Relaxed structures from a DFT study of IrCp(CO) adsorbed on Si-terminated IrSi(011) (axes b < a < c)

They can include metastable forms and reference structures, such as a clean host or a free molecule. Learned potentials proposed many of the starting structures, and made any amorphous part.

A slab (C6H5Ir49OSi48), relaxed in rev-vdW-DF2 with the first 48 atoms held:
109
Lattice="13.176 0 0 -5.5698 11.9409 0 0 0 27.5" pbc="T T F"
Si 6.923 2.416 6
Si -0.296 2.818 6
Si 2.237 5.401 6
Si 8.194 5.803 6
Si -2.449 8.386 6
Si 3.507 8.788 6
Si 6.04 11.371 6
Si -1.179 11.774 6
Ir 0.398 0.6 6.788
Ir 4.62 2.107 6.788
Ir 8.888 3.585 6.788
Ir -0.066 5.092 6.788
Ir 4.201 6.571 6.788
Ir 8.423 8.078 6.788
Ir -0.485 9.556 6.788
Ir 3.737 11.063 6.788
Ir 6.696 0.194 7.05
Ir 10.963 1.672 7.05
Ir 2.009 3.179 7.05
Ir 6.277 4.657 7.05
Ir -2.677 6.164 7.05
Ir 1.59 7.643 7.05
Ir 5.812 9.15 7.05
Ir -3.096 10.628 7.05
Si 2.703 0.961 7.837
Si 8.66 1.364 7.837
Si 11.193 3.947 7.837
Si 3.973 4.349 7.837
Si 6.506 6.932 7.837
Si -0.713 7.334 7.837
Si 1.82 9.917 7.837
Si 7.777 10.319 7.837
Si 12.434 0.724 8.916
Si 5.215 1.126 8.916
Si 7.747 3.709 8.916
Si 0.528 4.111 8.916
Si 3.061 6.694 8.916
Si 9.018 7.096 8.916
Si -1.625 9.68 8.916
Si 4.331 10.082 8.916
Ir 10.131 0.415 9.704
Ir 1.222 1.894 9.704
Ir 5.444 3.401 9.704
Ir 9.712 4.879 9.704
Ir 0.758 6.386 9.704
Ir 5.025 7.864 9.704
Ir -3.929 9.371 9.704
Ir 0.339 10.849 9.704
Ir 7.521 1.5 9.922
Ir -1.377 2.964 9.905
Ir 2.834 4.488 9.894
Ir 7.106 5.955 9.912
Ir -1.838 7.479 9.93
Ir 2.428 8.941 9.916
Ir -2.252 11.925 9.873
Ir 6.641 10.476 9.955
Si 3.521 2.26 10.707
Si 9.507 2.643 10.727
Si -1.165 5.24 10.713
Si 4.806 5.633 10.74
Si 7.298 8.232 10.738
Si 0.161 8.605 10.732
Si 2.624 11.219 10.741
Si -4.555 11.631 10.668
Si -0.796 11.03 11.801
Si 0.094 2.026 11.926
Si 6.107 2.458 11.877
Si 8.552 5.058 11.875
Si 1.423 5.459 11.876
Si 3.854 8.066 11.909
Si -3.331 8.36 11.852
Si 5.176 11.356 11.894
Ir -3.099 10.692 12.368
Ir 10.948 1.763 12.548
Ir 2.142 3.208 12.489
Ir -2.557 6.166 12.54
Ir 6.779 0.23 12.568
Ir 6.243 4.779 12.575
Ir 1.537 7.792 12.632
Ir 5.924 9.145 12.559
Ir -1.111 8.76 12.735
Ir 7.431 11.645 12.749
Ir 4.167 1.269 12.783
Ir 8.347 2.818 12.779
Ir -0.503 4.253 12.753
Ir 3.643 5.812 12.791
Ir 7.959 7.239 12.773
Ir 3.231 10.253 12.808
Si 9.047 0.586 13.419
Si 1.884 0.964 13.445
Si 4.354 3.553 13.41
Si 10.335 3.967 13.39
Si -0.324 6.542 13.416
Si 5.618 6.973 13.44
Si 0.853 9.973 13.495
Si 8.265 9.495 13.565
Ir -1.459 10.88 14.552
C -5.196 11.606 14.96
C 1.483 0.664 15.269
C -4.647 10.209 15.318
H 6.978 11.846 15.338
H 1.171 1.565 15.814
C -3.235 10.422 15.834
C -2.95 11.831 15.892
C -0.32 10.988 16.005
H 7.909 9.697 16.074
H -2.859 9.716 16.578
H 3.161 0.35 16.721
O 0.338 11.077 16.96

A slab (C6H5Ir49OSi48), relaxed in rev-vdW-DF2 with the first 48 atoms held:
109
Lattice="13.176 0 0 -5.5698 11.9409 0 0 0 27.5" pbc="T T F"
Si 6.923 2.416 6
Si -0.296 2.818 6
Si 2.237 5.401 6
Si 8.194 5.803 6
Si -2.449 8.386 6
Si 3.507 8.788 6
Si 6.04 11.371 6
Si -1.179 11.774 6
Ir 0.398 0.6 6.788
Ir 4.62 2.107 6.788
Ir 8.888 3.585 6.788
Ir -0.066 5.092 6.788
Ir 4.201 6.571 6.788
Ir 8.423 8.078 6.788
Ir -0.485 9.556 6.788
Ir 3.737 11.063 6.788
Ir 6.696 0.194 7.05
Ir 10.963 1.672 7.05
Ir 2.009 3.179 7.05
Ir 6.277 4.657 7.05
Ir -2.677 6.164 7.05
Ir 1.59 7.643 7.05
Ir 5.812 9.15 7.05
Ir -3.096 10.628 7.05
Si 2.703 0.961 7.837
Si 8.66 1.364 7.837
Si 11.193 3.947 7.837
Si 3.973 4.349 7.837
Si 6.506 6.932 7.837
Si -0.713 7.334 7.837
Si 1.82 9.917 7.837
Si 7.777 10.319 7.837
Si 12.434 0.724 8.916
Si 5.215 1.126 8.916
Si 7.747 3.709 8.916
Si 0.528 4.111 8.916
Si 3.061 6.694 8.916
Si 9.018 7.096 8.916
Si -1.625 9.68 8.916
Si 4.331 10.082 8.916
Ir 10.131 0.415 9.704
Ir 1.222 1.894 9.704
Ir 5.444 3.401 9.704
Ir 9.712 4.879 9.704
Ir 0.758 6.386 9.704
Ir 5.025 7.864 9.704
Ir -3.929 9.371 9.704
Ir 0.339 10.849 9.704
Ir 7.524 1.504 9.914
Ir -1.374 2.977 9.907
Ir 2.837 4.489 9.92
Ir 7.117 5.972 9.92
Ir -1.85 7.474 9.919
Ir 2.431 8.948 9.909
Ir 6.644 10.461 9.917
Ir -2.25 11.937 9.918
Si 3.493 2.287 10.742
Si 9.505 2.656 10.74
Si -1.175 5.254 10.749
Si 4.826 5.636 10.746
Si 0.141 8.618 10.725
Si 2.626 11.229 10.741
Si -4.551 11.63 10.69
Si 7.313 8.241 10.764
Si 0.121 2.119 11.891
Si 6.144 2.504 11.884
Si 8.601 5.13 11.886
Si 1.455 5.458 11.886
Si 3.919 8.1 11.883
Si -3.247 8.459 11.895
Si -0.765 11.083 11.867
Si 5.24 11.444 11.872
Ir -3.082 10.814 12.499
Ir 6.844 0.281 12.597
Ir 10.972 1.855 12.568
Ir 2.155 3.249 12.633
Ir 6.3 4.838 12.605
Ir -2.524 6.251 12.612
Ir 1.61 7.806 12.572
Ir 5.968 9.23 12.596
Ir 7.465 11.79 12.725
Ir 4.197 1.329 12.77
Ir 8.372 2.881 12.805
Ir -0.486 4.317 12.808
Ir 3.687 5.856 12.798
Ir 8.011 7.318 12.837
Ir -0.996 8.836 12.779
Ir 3.316 10.296 12.798
Si 9.099 0.643 13.411
Si 4.418 3.612 13.416
Si 10.352 4.036 13.418
Si -0.265 6.6 13.409
Si 5.658 7.024 13.424
Si 0.985 9.995 13.4
Si 1.861 1.027 13.478
Si 8.2 9.586 13.504
H -1.161 11.161 15.109
Ir -4.214 11.187 15.233
C 7.181 11.69 15.467
H -2.383 8.807 15.604
C -1.972 11.008 15.817
O 11.702 0.022 15.882
C -2.617 9.754 16.089
C 3.004 0.075 16.639
H 3.286 1.125 16.667
C -3.631 9.982 17.064
C -3.619 11.394 17.38
H -4.295 9.235 17.491
H -4.273 11.888 18.095

A slab (C6H5Ir49OSi48), relaxed in rev-vdW-DF2 with the first 48 atoms held:
109
Lattice="13.176 0 0 -5.5698 11.9409 0 0 0 27.5" pbc="T T F"
Si 6.923 2.416 6
Si -0.296 2.818 6
Si 2.237 5.401 6
Si 8.194 5.803 6
Si -2.449 8.386 6
Si 3.507 8.788 6
Si 6.04 11.371 6
Si -1.179 11.774 6
Ir 0.398 0.6 6.788
Ir 4.62 2.107 6.788
Ir 8.888 3.585 6.788
Ir -0.066 5.092 6.788
Ir 4.201 6.571 6.788
Ir 8.423 8.078 6.788
Ir -0.485 9.556 6.788
Ir 3.737 11.063 6.788
Ir 6.696 0.194 7.05
Ir 10.963 1.672 7.05
Ir 2.009 3.179 7.05
Ir 6.277 4.657 7.05
Ir -2.677 6.164 7.05
Ir 1.59 7.643 7.05
Ir 5.812 9.15 7.05
Ir -3.096 10.628 7.05
Si 2.703 0.961 7.837
Si 8.66 1.364 7.837
Si 11.193 3.947 7.837
Si 3.973 4.349 7.837
Si 6.506 6.932 7.837
Si -0.713 7.334 7.837
Si 1.82 9.917 7.837
Si 7.777 10.319 7.837
Si 12.434 0.724 8.916
Si 5.215 1.126 8.916
Si 7.747 3.709 8.916
Si 0.528 4.111 8.916
Si 3.061 6.694 8.916
Si 9.018 7.096 8.916
Si -1.625 9.68 8.916
Si 4.331 10.082 8.916
Ir 10.131 0.415 9.704
Ir 1.222 1.894 9.704
Ir 5.444 3.401 9.704
Ir 9.712 4.879 9.704
Ir 0.758 6.386 9.704
Ir 5.025 7.864 9.704
Ir -3.929 9.371 9.704
Ir 0.339 10.849 9.704
Ir 7.52 1.499 9.912
Ir -1.378 2.978 9.915
Ir 2.833 4.481 9.913
Ir 7.113 5.959 9.909
Ir -1.853 7.478 9.924
Ir 2.438 8.952 9.895
Ir 6.635 10.455 9.911
Ir -2.259 11.929 9.907
Si 3.514 2.264 10.736
Si 9.504 2.646 10.74
Si 4.819 5.63 10.723
Si 7.303 8.239 10.739
Si 0.139 8.636 10.67
Si 2.615 11.232 10.728
Si -4.562 11.608 10.725
Si -1.178 5.25 10.751
Si 0.088 2.115 11.884
Si 6.125 2.453 11.879
Si 8.575 5.093 11.885
Si 1.409 5.433 11.897
Si 3.899 8.074 11.851
Si -3.286 8.411 11.868
Si -0.776 11.035 11.893
Si 5.24 11.428 11.881
Ir 1.581 7.764 12.42
Ir -3.099 10.762 12.535
Ir 6.825 0.236 12.593
Ir 10.958 1.818 12.588
Ir 2.149 3.232 12.583
Ir 6.271 4.795 12.568
Ir -2.553 6.2 12.572
Ir 5.937 9.212 12.59
Ir -1.04 8.754 12.697
Ir 4.183 1.299 12.788
Ir 8.356 2.844 12.792
Ir -0.507 4.299 12.812
Ir 3.67 5.826 12.77
Ir 7.967 7.284 12.796
Ir 3.286 10.253 12.755
Ir 7.479 11.806 12.787
Si 9.073 0.592 13.409
Si 1.85 1.013 13.405
Si 4.4 3.586 13.408
Si 10.322 4.009 13.426
Si 5.632 6.992 13.412
Si 8.196 9.569 13.412
Si -0.323 6.572 13.534
Si 0.952 9.967 13.498
Ir 0.579 8.181 14.991
H 2.227 6.033 15.517
H 3.285 8.518 15.457
C 1.932 6.854 16.174
C 2.515 8.183 16.153
C -0.641 8.694 16.316
O -1.476 9.031 17.042
C 2.293 8.755 17.448
C 1.382 6.669 17.494
H 2.592 9.76 17.741
H 0.85 5.778 17.823
C 1.622 7.819 18.255
H 1.269 7.996 19.268

A slab (C6H5Ir49OSi48), relaxed in rev-vdW-DF2 with the first 48 atoms held:
109
Lattice="13.176 0 0 -5.5698 11.9409 0 0 0 27.5" pbc="T T F"
Si 6.923 2.416 6
Si -0.296 2.818 6
Si 2.237 5.401 6
Si 8.194 5.803 6
Si -2.449 8.386 6
Si 3.507 8.788 6
Si 6.04 11.371 6
Si -1.179 11.774 6
Ir 0.398 0.6 6.788
Ir 4.62 2.107 6.788
Ir 8.888 3.585 6.788
Ir -0.066 5.092 6.788
Ir 4.201 6.571 6.788
Ir 8.423 8.078 6.788
Ir -0.485 9.556 6.788
Ir 3.737 11.063 6.788
Ir 6.696 0.194 7.05
Ir 10.963 1.672 7.05
Ir 2.009 3.179 7.05
Ir 6.277 4.657 7.05
Ir -2.677 6.164 7.05
Ir 1.59 7.643 7.05
Ir 5.812 9.15 7.05
Ir -3.096 10.628 7.05
Si 2.703 0.961 7.837
Si 8.66 1.364 7.837
Si 11.193 3.947 7.837
Si 3.973 4.349 7.837
Si 6.506 6.932 7.837
Si -0.713 7.334 7.837
Si 1.82 9.917 7.837
Si 7.777 10.319 7.837
Si 12.434 0.724 8.916
Si 5.215 1.126 8.916
Si 7.747 3.709 8.916
Si 0.528 4.111 8.916
Si 3.061 6.694 8.916
Si 9.018 7.096 8.916
Si -1.625 9.68 8.916
Si 4.331 10.082 8.916
Ir 10.131 0.415 9.704
Ir 1.222 1.894 9.704
Ir 5.444 3.401 9.704
Ir 9.712 4.879 9.704
Ir 0.758 6.386 9.704
Ir 5.025 7.864 9.704
Ir -3.929 9.371 9.704
Ir 0.339 10.849 9.704
Ir 7.534 1.515 9.915
Ir -1.375 2.981 9.921
Ir 2.839 4.482 9.91
Ir 7.113 5.955 9.911
Ir -1.839 7.489 9.911
Ir 2.408 8.941 9.913
Ir 6.649 10.467 9.904
Ir -2.281 11.903 9.992
Si 9.515 2.652 10.742
Si -1.172 5.268 10.735
Si 4.817 5.629 10.744
Si 7.326 8.242 10.694
Si 2.637 11.226 10.702
Si 3.521 2.267 10.759
Si -4.554 11.606 10.763
Si 0.074 8.647 10.87
Si 0.129 2.169 11.872
Si 6.131 2.516 11.862
Si 8.624 5.137 11.869
Si 1.466 5.496 11.865
Si 3.879 8.088 11.853
Si -3.153 8.552 11.879
Si -0.83 11.041 11.882
Si 5.283 11.495 11.868
Ir 6.809 0.273 12.473
Ir 5.935 9.239 12.511
Ir 11 1.865 12.609
Ir 2.173 3.301 12.598
Ir 6.313 4.853 12.589
Ir -2.513 6.291 12.574
Ir 1.581 7.85 12.618
Ir 3.346 10.3 12.749
Ir 8.381 2.893 12.795
Ir -0.494 4.34 12.803
Ir 3.69 5.871 12.81
Ir 8.007 7.336 12.751
Ir 7.521 11.866 12.828
Ir 4.209 1.412 12.885
Ir -3.018 10.815 13.054
Ir -1.036 8.873 13.196
Si 8.129 9.611 13.279
Si 9.078 0.643 13.362
Si 4.44 3.663 13.445
Si 10.353 4.061 13.417
Si -0.235 6.591 13.396
Si 5.672 7.042 13.393
Si 1.848 1.145 13.478
Si 1.22 9.96 13.637
Ir -0.412 11.338 14.552
H -3.052 7.822 14.833
C -2.442 8.707 15.018
C -3.043 10.07 15.133
C 5.959 0.732 15.543
C -1.183 8.69 15.641
H -4.052 10.102 15.576
H -0.633 7.795 15.93
C -2.038 10.861 15.905
O 6.495 1.547 16.173
C -0.907 10.018 16.21
H -2.338 11.723 16.499
H -0.239 10.153 17.06

A slab (C6H5Ir49OSi48), relaxed in rev-vdW-DF2 with the first 48 atoms held:
109
Lattice="13.176 0 0 -5.5698 11.9409 0 0 0 27.5" pbc="T T F"
Si 6.923 2.416 6
Si -0.296 2.818 6
Si 2.237 5.401 6
Si 8.194 5.803 6
Si -2.449 8.386 6
Si 3.507 8.788 6
Si 6.04 11.371 6
Si -1.179 11.774 6
Ir 0.398 0.6 6.788
Ir 4.62 2.107 6.788
Ir 8.888 3.585 6.788
Ir -0.066 5.092 6.788
Ir 4.201 6.571 6.788
Ir 8.423 8.078 6.788
Ir -0.485 9.556 6.788
Ir 3.737 11.063 6.788
Ir 6.696 0.194 7.05
Ir 10.963 1.672 7.05
Ir 2.009 3.179 7.05
Ir 6.277 4.657 7.05
Ir -2.677 6.164 7.05
Ir 1.59 7.643 7.05
Ir 5.812 9.15 7.05
Ir -3.096 10.628 7.05
Si 2.703 0.961 7.837
Si 8.66 1.364 7.837
Si 11.193 3.947 7.837
Si 3.973 4.349 7.837
Si 6.506 6.932 7.837
Si -0.713 7.334 7.837
Si 1.82 9.917 7.837
Si 7.777 10.319 7.837
Si 12.434 0.724 8.916
Si 5.215 1.126 8.916
Si 7.747 3.709 8.916
Si 0.528 4.111 8.916
Si 3.061 6.694 8.916
Si 9.018 7.096 8.916
Si -1.625 9.68 8.916
Si 4.331 10.082 8.916
Ir 10.131 0.415 9.704
Ir 1.222 1.894 9.704
Ir 5.444 3.401 9.704
Ir 9.712 4.879 9.704
Ir 0.758 6.386 9.704
Ir 5.025 7.864 9.704
Ir -3.929 9.371 9.704
Ir 0.339 10.849 9.704
Ir 7.524 1.498 9.918
Ir -1.371 2.984 9.925
Ir 2.834 4.485 9.919
Ir 7.118 5.958 9.912
Ir -1.857 7.461 9.904
Ir 2.425 8.953 9.894
Ir 6.637 10.454 9.905
Ir -2.266 11.925 9.969
Si 3.513 2.281 10.739
Si 9.516 2.644 10.746
Si 4.824 5.631 10.726
Si 7.321 8.24 10.717
Si 0.069 8.662 10.717
Si 2.616 11.231 10.735
Si -4.566 11.611 10.716
Si -1.184 5.259 10.765
Si 3.883 8.072 11.834
Si -3.205 8.457 11.836
Si 0.126 2.139 11.889
Si 6.159 2.455 11.886
Si 8.62 5.105 11.88
Si 1.422 5.456 11.894
Si -0.724 11.057 11.892
Si 5.291 11.46 11.873
Ir 1.538 7.805 12.376
Ir 6.875 0.244 12.628
Ir 11.009 1.832 12.615
Ir 2.171 3.263 12.615
Ir 6.297 4.808 12.567
Ir -2.511 6.259 12.61
Ir 5.946 9.216 12.55
Ir 3.333 10.259 12.749
Ir 4.203 1.31 12.767
Ir 8.398 2.867 12.809
Ir -0.488 4.326 12.826
Ir 3.679 5.846 12.774
Ir 7.996 7.292 12.766
Ir 7.547 11.81 12.801
Ir -3.016 10.714 12.852
Ir -0.99 8.887 13.065
Si 9.124 0.608 13.414
Si 1.877 1.062 13.442
Si 4.43 3.596 13.399
Si 10.359 4.032 13.435
Si 5.653 7.005 13.39
Si 8.157 9.551 13.387
Si -0.271 6.584 13.595
Si 1.103 9.972 13.623
C -2.122 9.825 14.473
Ir 0.839 8.078 15.03
O -2.216 9.927 15.649
H 3.028 6.43 16.148
C 2.226 7.093 16.465
H 3.218 9.115 16.458
C 2.323 8.519 16.622
H 0.505 5.682 16.799
C 0.89 6.699 16.808
C 1.03 9.006 17.035
C 0.141 7.883 17.133
H 0.765 10.041 17.237
H -0.907 7.928 17.414
